Relaxed structures: P2/c MgWO4(010) on P212121 ZnO2H2(001)

1 cell of MgWO4(010) on 1 of ZnO2H2(001), with [100] along [100]; the film is strained by +3.2% and +2.1% in the plane and −2.0% along its normal. The learned potential PET-MAD placed the film on the substrate, for up to three pairs of terminations. DFT then relaxed up to 6 Å on each side of the interface, with the rest of the substrate held and the rest of the film rigid, and the same atoms of each slab alone.

The interface (20 H, 8 Mg, 52 O, 8 W and 10 Zn atoms), relaxed in r2SCAN+rVV10:
98
Lattice="4.7653 0 0 0 5.0583 0 0 0 56" pbc="T T F"
O 4.114 2.112 6.845
H 0.257 2.001 7.166
H 3.628 3.343 7.527
Zn 3.127 0.792 7.651
O 3.249 4.066 8.165
O 1.611 1.563 8.572
H 1.182 0.875 9.132
H 4.588 4.263 9.162
Zn 2.025 3.237 9.456
O 0.54 4.454 9.819
O 2.92 3.112 11.192
Zn 4.422 4.324 11.555
H 3.553 1.645 11.781
H 2.203 3.228 11.87
O 3.903 0.943 12.384
O 0.863 3.472 12.853
H 2.562 0.699 13.366
H 1.215 4.183 13.451
Zn 0.344 1.797 13.682
O 1.839 0.576 14.04
O 4.222 1.953 15.418
Zn 2.727 0.732 15.775
H 3.598 3.404 16.006
H 0.179 1.83 16.091
O 3.245 4.115 16.604
O 1.52 1.586 17.073
H 4.586 4.359 17.587
H 1.167 0.875 17.671
Zn 2.039 3.261 17.902
O 0.543 4.482 18.26
O 2.926 3.106 19.638
Zn 4.421 4.326 19.995
H 3.55 1.654 20.226
H 2.203 3.228 20.311
O 3.903 0.943 20.824
O 0.863 3.472 21.294
H 2.534 0.714 21.841
H 1.203 4.176 21.898
Zn 0.321 1.807 22.128
O 1.821 0.599 22.518
O 4.186 2.014 23.852
Zn 2.724 0.778 24.24
H 0.15 1.894 24.508
H 3.55 3.492 24.593
O 3.158 4.186 25.172
O 1.504 1.657 25.498
H 1.087 0.949 26.066
Zn 1.808 3.337 26.312
H 4.44 4.568 26.314
O 0.524 4.683 26.789
O 4.637 1.835 28.328
O 2.328 3.425 28.254
Mg 0.956 0.043 28.679
W 3.467 2.591 29.383
O 2.372 1.026 29.739
O 4.421 4.166 29.855
O 4.34 1.676 31.038
O 2.302 3.6 31.004
W 3.281 0.094 31.424
Mg 0.918 2.663 32.229
O 2.073 0.862 32.5
O 4.509 4.444 32.528
O 4.523 1.936 33.862
O 2.064 3.377 33.858
Mg 0.91 0.128 34.151
W 3.291 2.657 34.951
O 2.274 1.089 35.364
O 4.312 4.224 35.362
O 4.311 1.695 36.569
O 2.273 3.619 36.565
W 3.292 0.128 36.978
Mg 0.91 2.658 37.779
O 2.062 0.847 38.07
O 4.522 4.465 38.069
O 4.523 1.936 39.401
O 2.064 3.377 39.398
Mg 0.91 0.128 39.691
W 3.291 2.657 40.491
O 2.274 1.089 40.903
O 4.312 4.224 40.901
O 4.311 1.695 42.109
O 2.273 3.619 42.105
W 3.292 0.128 42.518
Mg 0.91 2.658 43.319
O 2.062 0.847 43.609
O 4.522 4.465 43.609
O 4.512 1.912 44.933
O 2.073 3.401 44.932
Mg 0.91 0.127 45.249
W 3.293 2.659 46.011
O 2.268 1.113 46.456
O 4.315 4.198 46.452
O 4.319 1.665 47.65
O 2.252 3.658 47.644
W 3.278 0.136 48.137
Mg 0.9 2.667 48.602
O 2.137 1.03 49.167
O 4.423 4.296 49.163

The strained slab of P2/c MgWO4(010) alone (8 Mg, 32 O and 8 W atoms), relaxed in r2SCAN+rVV10:
48
Lattice="4.7653 0 0 0 5.0583 0 0 0 34.56" pbc="T T F"
O 4.388 1.808 6.841
O 2.107 3.578 6.84
Mg 0.865 0.164 7.385
W 3.247 2.693 7.878
O 2.211 1.156 8.358
O 4.284 4.231 8.358
O 4.269 1.714 9.555
O 2.226 3.67 9.555
W 3.248 0.163 9.986
Mg 0.865 2.691 10.765
O 2.03 0.903 11.07
O 4.466 4.48 11.069
O 4.479 1.97 12.407
O 2.019 3.411 12.404
Mg 0.866 0.162 12.697
W 3.247 2.691 13.497
O 2.23 1.123 13.909
O 4.268 4.258 13.907
O 4.267 1.729 15.114
O 2.229 3.653 15.11
W 3.248 0.162 15.524
Mg 0.865 2.692 16.325
O 2.018 0.881 16.615
O 4.478 4.499 16.615
O 4.479 1.97 17.947
O 2.019 3.411 17.944
Mg 0.866 0.162 18.237
W 3.247 2.691 19.037
O 2.23 1.123 19.449
O 4.268 4.258 19.447
O 4.267 1.729 20.654
O 2.229 3.653 20.65
W 3.248 0.162 21.063
Mg 0.865 2.692 21.864
O 2.018 0.881 22.155
O 4.478 4.499 22.155
O 4.468 1.946 23.479
O 2.029 3.434 23.477
Mg 0.866 0.161 23.795
W 3.249 2.693 24.557
O 2.224 1.147 25.002
O 4.271 4.232 24.998
O 4.274 1.699 26.195
O 2.208 3.692 26.189
W 3.234 0.169 26.683
Mg 0.856 2.701 27.147
O 2.093 1.064 27.713
O 4.379 4.33 27.708
